Relaxed crystal structures

Sc5O7 (C2/m), relaxed in r2SCAN:
{"group": "C2/m", "cell": {"a": 10.422, "b": 3.114, "c": 9.084, "beta": 89.23}, "sites": [["Sc", "2a", 0, 0, 0], ["Sc", "4i", 0.26, 0, 0.1574], ["Sc", "4i", 0.8724, 0, 0.4311], ["O", "2d", 0, 0.5, 0.5], ["O", "4i", 0.6413, 0, 0.063], ["O", "4i", 0.8932, 0, 0.1968], ["O", "4i", 0.24, 0, 0.3771]]}

Sc2O (P-3m1), no spin, relaxed in r2SCAN:
{"group": "P-3m1", "cell": {"a": 3.225, "c": 5.188}, "sites": [["Sc", "2d", "1/3", "2/3", 0.2387], ["O", "1a", 0, 0, 0]]}

ScTiO (P3m1), no spin, relaxed in r2SCAN:
{"group": "P3m1", "cell": {"a": 3.087, "c": 4.985}, "sites": [["O", "1a", 0, 0, 0], ["Sc", "1b", "1/3", "2/3", 0.2614], ["Ti", "1c", "2/3", "1/3", 0.7532]]}
